Relaxed structures from a DFT study of vanadium (V, which isn't a vacancy) on Sn's site in SnO2 (P42/mnm)

They can include metastable forms, forms that only their symmetry keeps from distorting, and reference structures, such as a clean host or a free molecule. Many lattices were held, and may come from another functional. Learned potentials proposed many of the starting structures, and made any amorphous part.

A supercell with the defect (80 O, 39 Sn and 1 V atoms, charge +1), relaxed in r2SCAN:
120
Lattice="9.5191 -4.7596 -6.4013 -4.7596 -9.5191 6.4013 -9.5191 4.7596 -6.4013" pbc="T T T"
O 0.879 -0.881 -11.372
O 1.425 -3.276 -9.623
O -1.436 -1.436 -9.627
Sn 0.006 -0.006 -9.636
O -3.261 1.427 -9.625
O -3.839 -5.697 -7.991
O -0.929 -3.835 -8.003
O 3.831 -3.827 -8.012
Sn -2.375 -2.376 -8.003
Sn 2.369 -2.377 -8.007
O -3.821 -0.921 -8.005
O 0.918 -0.923 -8.022
O -5.667 0.931 -8.009
O -3.384 -8.144 -6.402
O -1.478 -6.238 -6.401
O 3.301 -6.212 -6.401
Sn -0.007 -4.765 -6.401
Sn -4.757 -4.747 -6.401
Sn 4.744 -4.749 -6.401
O -3.298 -3.3 -6.401
O 1.448 -3.304 -6.401
O 6.194 -3.287 -6.402
O -6.214 -1.451 -6.401
O -1.449 -1.453 -6.402
Sn -4.752 0.002 -6.401
Sn 0 0 -6.403
O -8.047 1.427 -6.402
O -3.287 1.449 -6.401
O -5.637 -8.64 -4.979
O -0.939 -8.608 -4.816
O 3.843 -8.597 -4.799
Sn -2.397 -7.16 -4.813
Sn -7.144 -7.13 -4.817
Sn 2.38 -7.14 -4.8
Sn 7.157 -7.121 -4.812
O -3.839 -5.697 -4.811
O 0.917 -5.684 -4.799
O 5.7 -5.672 -4.815
O -5.675 -3.83 -4.796
O -0.929 -3.834 -4.799
O 3.831 -3.828 -4.791
Sn -7.14 -2.38 -4.8
Sn -2.374 -2.375 -4.8
Sn 2.37 -2.378 -4.796
O -8.604 -0.931 -4.796
O -3.821 -0.921 -4.797
O 0.918 -0.923 -4.783
O -5.668 0.932 -4.794
Sn -7.139 2.374 -4.817
O -1.496 -10.949 -3.222
Sn -0.009 -9.515 -3.205
Sn 4.772 -9.515 -3.197
O -3.325 -8.082 -3.225
O 1.453 -8.066 -3.203
O 6.233 -8.052 -3.208
O -6.183 -6.246 -3.224
O -1.474 -6.227 -3.21
O 3.307 -6.214 -3.203
Sn -9.527 -4.756 -3.196
Sn -4.747 -4.755 -3.204
Sn -0.013 -4.765 -3.198
Sn 4.768 -4.765 -3.204
O -8.066 -3.307 -3.198
O -3.286 -3.292 -3.193
O 1.424 -3.274 -3.179
O -10.993 -1.468 -3.191
O -6.212 -1.454 -3.198
O -1.435 -1.435 -3.175
Sn -9.531 -0.005 -3.203
Sn -4.752 -0.004 -3.197
Sn 0.006 -0.006 -3.17
O -3.261 1.428 -3.177
Sn 2.372 -11.887 -1.584
O 0.906 -10.447 -1.606
O -5.674 -8.601 -1.625
O -0.939 -8.597 -1.605
O 3.843 -8.589 -1.605
Sn -7.126 -7.146 -1.606
Sn -2.385 -7.142 -1.602
Sn 2.38 -7.139 -1.601
O -8.587 -5.694 -1.611
O -3.83 -5.683 -1.602
O 0.915 -5.691 -1.605
O -10.457 -3.848 -1.586
O -5.676 -3.836 -1.602
O -0.921 -3.823 -1.591
Sn -11.915 -2.4 -1.588
Sn -7.14 -2.381 -1.601
Sn -2.363 -2.362 -1.589
Sn 2.382 -2.387 -1.584
O -8.603 -0.925 -1.601
O -3.819 -0.912 -1.586
O 0.879 -0.882 -1.43
V 4.753 -14.273 -0.002
O -1.469 -10.971 0
O 3.287 -10.947 0
Sn -0.011 -9.518 0
O -3.311 -8.065 0
O 1.454 -8.068 0
O -10.952 -6.234 0
O -6.204 -6.219 0
O -1.461 -6.219 0
Sn -9.502 -4.774 0
Sn -4.752 -4.755 0
Sn -0.002 -4.772 0
O -8.06 -3.309 0
O -3.281 -3.282 0
O -1.375 -1.376 0
O 0.907 -10.449 1.607
O -5.674 -8.601 1.623
O -0.939 -8.598 1.606
Sn -7.126 -7.145 1.606
Sn -2.385 -7.143 1.602
O -8.587 -5.694 1.612
O -3.83 -5.684 1.603
O -0.92 -3.823 1.591
O -1.498 -10.948 3.222
O -3.325 -8.083 3.226
O -6.182 -6.247 3.224
O -5.637 -8.64 4.979
